Relaxed structures from a DFT study of P on N's site next to interstitial Ga in GaN (P63mc)

They can include metastable forms, forms that only their symmetry keeps from distorting, and reference structures, such as a clean host or a free molecule. Many lattices were held, and may come from another functional. Learned potentials proposed many of the starting structures, and made any amorphous part.

A supercell with the defect (79 Ga, 77 N and 1 P atoms, charge +1), relaxed in r2SCAN:
157
Lattice="11.1438 -2.7574 5.1846 -1.592 -8.2721 10.3692 6.3679 -5.5148 -10.3692" pbc="T T T"
N 7.974 -6.425 -8.44
Ga 6.387 -7.368 -7.841
N 6.396 -7.377 -5.905
N 4.773 -4.605 -5.868
N 9.575 -7.349 -5.817
N 12.731 -7.323 -5.747
Ga 4.759 -6.509 -5.382
Ga 7.965 -6.451 -5.271
Ga 6.378 -9.189 -5.204
Ga 11.132 -6.411 -5.155
N 4.724 -6.577 -3.479
N 6.425 -3.565 -3.512
N 12.72 -9.19 -3.259
N 7.95 -6.46 -3.324
N 3.182 -3.684 -3.304
N 6.371 -9.216 -3.246
N 9.55 -9.187 -3.233
N 15.921 -9.199 -3.242
N 11.123 -6.416 -3.209
Ga 4.825 -4.637 -3.137
Ga 7.985 -4.554 -2.948
Ga 14.302 -10.122 -2.653
Ga 6.336 -7.377 -2.725
Ga 4.769 -10.113 -2.605
Ga 7.969 -10.111 -2.602
Ga 11.141 -10.113 -2.606
Ga 9.532 -7.351 -2.604
Ga 12.716 -7.362 -2.616
Ga 15.914 -7.356 -2.639
Ga 5.868 -5.266 -1.253
N 4.76 -10.114 -0.652
N 7.95 -10.087 -0.651
N 11.153 -10.13 -0.654
N 14.278 -10.137 -0.721
N 3.152 -7.367 -0.655
N 12.715 -7.362 -0.665
P 7.984 -4.523 -0.666
N 6.369 -12.868 -0.64
N 9.571 -7.406 -0.642
N 6.273 -7.322 -0.642
N 11.224 -4.584 -0.633
N 3.196 -1.863 -0.637
Ga 14.297 -6.428 -0.088
Ga 4.779 -11.953 -0.006
Ga 11.153 -11.956 -0.011
Ga 7.954 -11.93 -0.02
Ga 14.323 -11.945 -0.016
Ga 6.345 -9.214 -0.024
Ga 9.579 -9.234 -0.005
Ga 12.733 -9.198 -0.024
Ga 11.143 -6.433 0
Ga 1.608 -0.92 -0.011
Ga 7.986 -6.644 0.116
N 4.741 -4.633 0.136
Ga 3.113 -3.665 0.096
Ga 4.598 -6.616 0.317
Ga 6.253 -3.396 0.355
N 14.322 -11.962 1.942
N 4.779 -11.935 1.944
N 7.976 -11.934 1.927
N 11.152 -11.948 1.939
N 3.166 -9.188 1.925
N 6.384 -9.181 1.918
N 9.567 -9.194 1.942
N 12.737 -9.199 1.935
N 9.559 -14.704 1.955
N 7.962 -6.468 2.03
N 1.597 -6.437 1.964
N 11.16 -6.439 1.954
N 9.616 -3.658 2.035
N 3.112 -3.643 2.049
N 4.753 -6.536 2.179
N 6.403 -3.613 2.21
Ga 6.388 -12.862 2.534
Ga 4.775 -10.075 2.532
Ga 9.561 -12.859 2.57
Ga 12.735 -12.864 2.581
Ga 7.969 -10.1 2.566
Ga 11.152 -10.116 2.584
Ga 14.328 -10.118 2.551
Ga 9.586 -7.373 2.62
Ga 12.76 -7.37 2.578
Ga 1.565 -4.603 2.634
Ga 4.738 -4.602 2.578
Ga 8.007 -4.601 2.636
Ga 11.197 -4.612 2.626
Ga 3.185 -1.818 2.615
Ga 3.119 -7.402 2.699
Ga 6.387 -7.399 2.692
Ga 6.376 -1.755 2.708
N 6.41 -12.871 4.48
N 9.576 -12.869 4.515
N 12.724 -12.878 4.532
N 1.629 -10.104 4.523
N 7.965 -10.085 4.512
N 11.14 -10.113 4.538
N 4.792 -10.042 4.46
N 12.743 -7.363 4.533
N 14.325 -15.619 4.57
N 3.163 -7.367 4.618
N 6.384 -7.364 4.612
N 9.568 -7.362 4.555
N 1.591 -4.608 4.575
N 4.766 -4.608 4.555
N 7.979 -4.608 4.575
N 11.163 -4.607 4.565
Ga 4.812 -11.893 4.959
Ga 8.005 -11.922 5.1
Ga 12.737 -14.698 5.209
Ga 14.297 -11.973 5.163
Ga 11.146 -11.948 5.18
Ga 3.208 -9.205 5.203
Ga 6.378 -9.202 5.205
Ga 9.555 -9.194 5.188
Ga 12.711 -9.192 5.191
Ga 1.589 -6.431 5.222
Ga 4.776 -6.435 5.196
Ga 7.978 -6.445 5.2
Ga 11.152 -6.45 5.185
Ga 3.191 -3.678 5.181
Ga 6.359 -3.684 5.159
Ga 9.564 -3.68 5.182
N 8.033 -11.911 7.04
N 12.725 -14.705 7.148
N 11.153 -11.944 7.131
N 3.198 -9.202 7.149
N 9.56 -9.188 7.137
N 11.14 -6.453 7.124
N 4.778 -6.441 7.147
N 7.96 -6.45 7.136
N 6.379 -9.201 7.156
N 1.594 -6.437 7.161
Ga 9.563 -12.851 7.776
Ga 12.734 -12.868 7.761
Ga 1.625 -10.139 7.779
Ga 4.786 -10.125 7.762
Ga 7.977 -10.109 7.774
Ga 11.142 -10.11 7.779
Ga 0.009 -7.359 7.782
Ga 3.19 -7.357 7.773
Ga 6.37 -7.358 7.776
Ga 9.55 -7.35 7.77
N 11.155 -10.104 9.737
N 4.742 -10.041 9.737
N 8.012 -10.043 9.735
N 6.371 -7.359 9.727
N 3.173 -7.325 9.723
N 9.562 -7.323 9.721
Ga 11.217 -11.939 10.378
Ga 6.384 -9.177 10.377
Ga 3.15 -9.138 10.372
Ga 9.595 -9.135 10.375
Ga 8.225 -11.793 10.498
N 11.181 -11.96 12.331
N 6.376 -9.193 12.333
N 9.564 -9.193 12.326
Ga 7.971 -10.083 13.001
